Relaxed structures: Fm-3m Pt(111) on Pm-3m ThRh3(111)

13 cells of Pt(111) on 3 of ThRh3(111), with [3-41] along [1-21]; the film is strained by +0.0% and +0.0% in the plane and +0.2% along its normal. The learned potential PET-MAD placed the film on the substrate, for up to three pairs of terminations. DFT then relaxed up to 6 Å on each side of the interface, with the rest of the substrate held and the rest of the film rigid, and the same atoms of each slab alone.

The interface (Pt78Rh45Th15), relaxed in r2SCAN+rVV10:
138
Lattice="0 10.0303 0 -8.6865 -5.0152 0 0 0 38.4" pbc="T T F"
Th -5.793 3.34 7.563
Th -0.002 3.34 7.563
Th -2.897 8.356 7.563
Rh -7.197 -4.153 7.733
Rh -5.79 -1.719 7.735
Rh -7.272 0.85 7.734
Rh -4.302 0.862 7.733
Rh -1.481 0.85 7.734
Rh -8.685 3.297 7.735
Rh -2.894 3.297 7.735
Rh -4.376 5.865 7.734
Rh -1.406 5.878 7.733
Rh -7.26 -2.496 9.996
Rh -4.325 -2.495 9.992
Th -5.79 0 9.98
Rh -2.897 -0.026 10
Rh -7.22 2.52 9.992
Rh -4.364 2.519 9.996
Rh -1.429 2.52 9.992
Th -8.685 5.015 9.98
Rh -5.792 4.989 10
Th -2.894 5.015 9.98
Rh -0.001 4.989 10
Rh -1.469 7.534 9.996
Th -5.791 -3.343 12.331
Rh -7.239 -0.836 12.331
Rh -4.343 -0.836 12.331
Rh -1.448 -0.836 12.331
Rh -5.791 1.672 12.331
Th -2.896 1.672 12.331
Rh 0 1.672 12.331
Rh -7.239 4.179 12.331
Rh -4.343 4.179 12.331
Rh -1.448 4.179 12.331
Rh -2.896 6.687 12.331
Th 0 6.687 12.331
Rh -7.235 -4.173 14.686
Rh -5.809 -1.676 14.7
Rh -7.233 0.825 14.665
Rh -4.356 0.811 14.668
Rh -1.459 0.831 14.686
Th -5.776 3.343 14.708
Rh -2.885 3.34 14.664
Th -0.018 3.351 14.735
Rh -4.342 5.85 14.671
Rh -1.458 5.869 14.661
Th -2.91 8.343 14.718
Rh -0.012 8.377 14.659
Rh -7.299 2.478 16.932
Th -5.818 -0.011 17.021
Rh -2.919 0.012 17.003
Rh -4.266 2.437 16.974
Th -8.641 5.03 16.999
Th -2.861 5.011 16.975
Rh -5.751 5.052 17.047
Rh -0.02 5.196 17.015
Rh -7.272 -2.534 17.072
Rh -1.543 2.443 17.082
Rh -4.494 7.429 17.065
Rh -1.397 7.595 17.066
Pt -3.413 -1.658 19.292
Pt -8.062 -0.566 19.436
Pt -2.763 1.052 19.44
Pt -0.111 1.816 19.383
Pt -4.82 2.965 19.427
Pt -4.184 5.684 19.419
Pt -1.418 6.309 19.413
Pt -6.099 -2.438 19.462
Pt -7.446 2.152 19.501
Pt -2.107 3.683 19.467
Pt -6.82 4.846 19.485
Pt -0.828 9.007 19.485
Pt -5.391 0.286 19.678
Pt -8.396 -4.809 21.735
Pt -7.687 -2.105 21.746
Pt -2.398 -0.551 21.728
Pt -3.683 4.118 21.733
Pt -3.021 6.788 21.687
Pt -5.008 -1.355 21.788
Pt -7.048 0.598 21.814
Pt -4.316 1.457 21.828
Pt -1.66 2.138 21.763
Pt -6.366 3.31 21.783
Pt -1.017 4.854 21.751
Pt -5.718 6.005 21.782
Pt -0.35 7.538 21.789
Pt -7.289 -3.657 24.029
Pt -6.61 -0.963 24.039
Pt -3.943 -0.177 24.029
Pt -1.272 0.586 24.023
Pt -8.626 0.981 24.043
Pt -5.946 1.752 24.04
Pt -3.251 2.544 24.041
Pt -0.589 3.294 24.01
Pt -7.953 3.688 24.038
Pt -5.266 4.447 24.023
Pt -2.598 5.235 24.011
Pt -4.598 7.138 24.022
Pt -1.952 7.929 24.001
Pt -6.185 -2.508 26.271
Pt -3.512 -1.736 26.271
Pt -8.189 -0.579 26.271
Pt -5.516 0.193 26.271
Pt -2.844 0.964 26.271
Pt -0.171 1.736 26.271
Pt -7.521 2.122 26.271
Pt -4.848 2.893 26.271
Pt -2.175 3.665 26.271
Pt -6.853 4.822 26.271
Pt -4.18 5.594 26.271
Pt -1.507 6.365 26.271
Pt -0.839 9.066 26.271
Pt -8.414 -4.824 28.523
Pt -7.746 -2.123 28.523
Pt -5.073 -1.351 28.523
Pt -2.4 -0.58 28.523
Pt -7.078 0.577 28.523
Pt -4.405 1.349 28.523
Pt -1.732 2.121 28.523
Pt -6.41 3.278 28.523
Pt -3.737 4.05 28.523
Pt -1.064 4.821 28.523
Pt -5.741 5.978 28.523
Pt -3.069 6.75 28.523
Pt -0.396 7.521 28.523
Pt -7.305 -3.666 30.815
Pt -6.637 -0.966 30.815
Pt -3.964 -0.194 30.815
Pt -1.291 0.578 30.815
Pt -8.641 0.963 30.815
Pt -5.969 1.735 30.815
Pt -3.296 2.506 30.815
Pt -0.623 3.278 30.815
Pt -7.973 3.664 30.815
Pt -5.3 4.435 30.815
Pt -2.628 5.207 30.815
Pt -4.632 7.136 30.815
Pt -1.959 7.907 30.815

The strained slab of Fm-3m Pt(111) alone (Pt78), relaxed in r2SCAN+rVV10:
78
Lattice="0 10.0303 0 -8.6865 -5.0152 0 0 0 25.6" pbc="T T F"
Pt -6.156 -2.464 7.16
Pt -3.483 -1.692 7.16
Pt -8.161 -0.535 7.16
Pt -5.488 0.237 7.16
Pt -2.815 1.008 7.16
Pt -0.142 1.78 7.16
Pt -7.493 2.165 7.16
Pt -4.82 2.937 7.16
Pt -2.147 3.708 7.16
Pt -6.824 4.866 7.16
Pt -4.152 5.637 7.16
Pt -1.479 6.409 7.16
Pt -0.81 9.109 7.16
Pt -8.39 -4.781 9.444
Pt -7.721 -2.08 9.444
Pt -5.049 -1.308 9.444
Pt -2.376 -0.537 9.444
Pt -7.053 0.621 9.444
Pt -4.381 1.392 9.444
Pt -1.708 2.164 9.444
Pt -6.386 3.321 9.444
Pt -3.712 4.093 9.444
Pt -1.04 4.864 9.444
Pt -5.717 6.021 9.444
Pt -3.045 6.793 9.444
Pt -0.372 7.564 9.445
Pt -7.269 -3.625 11.687
Pt -6.601 -0.925 11.687
Pt -3.928 -0.153 11.687
Pt -1.256 0.618 11.687
Pt -8.605 1.004 11.687
Pt -5.933 1.776 11.687
Pt -3.26 2.547 11.687
Pt -0.587 3.319 11.687
Pt -7.937 3.704 11.687
Pt -5.265 4.476 11.687
Pt -2.592 5.248 11.687
Pt -4.596 7.177 11.687
Pt -1.924 7.948 11.687
Pt -6.155 -2.477 13.926
Pt -3.482 -1.705 13.926
Pt -8.159 -0.548 13.926
Pt -5.487 0.224 13.926
Pt -2.814 0.995 13.926
Pt -0.141 1.767 13.926
Pt -7.491 2.153 13.926
Pt -4.818 2.924 13.926
Pt -2.146 3.696 13.926
Pt -6.823 4.853 13.926
Pt -4.15 5.625 13.926
Pt -1.477 6.396 13.926
Pt -0.809 9.097 13.926
Pt -8.384 -4.793 16.178
Pt -7.716 -2.092 16.178
Pt -5.043 -1.321 16.178
Pt -2.37 -0.549 16.178
Pt -7.048 0.609 16.178
Pt -4.375 1.38 16.178
Pt -1.702 2.152 16.178
Pt -6.38 3.309 16.178
Pt -3.707 4.08 16.178
Pt -1.034 4.852 16.178
Pt -5.712 6.009 16.178
Pt -3.039 6.781 16.178
Pt -0.366 7.552 16.178
Pt -7.275 -3.635 18.47
Pt -6.607 -0.934 18.47
Pt -3.934 -0.163 18.47
Pt -1.261 0.609 18.47
Pt -8.611 0.994 18.47
Pt -5.939 1.766 18.47
Pt -3.266 2.538 18.47
Pt -0.593 3.309 18.47
Pt -7.943 3.695 18.47
Pt -5.271 4.466 18.47
Pt -2.598 5.238 18.47
Pt -4.602 7.167 18.47
Pt -1.929 7.938 18.47
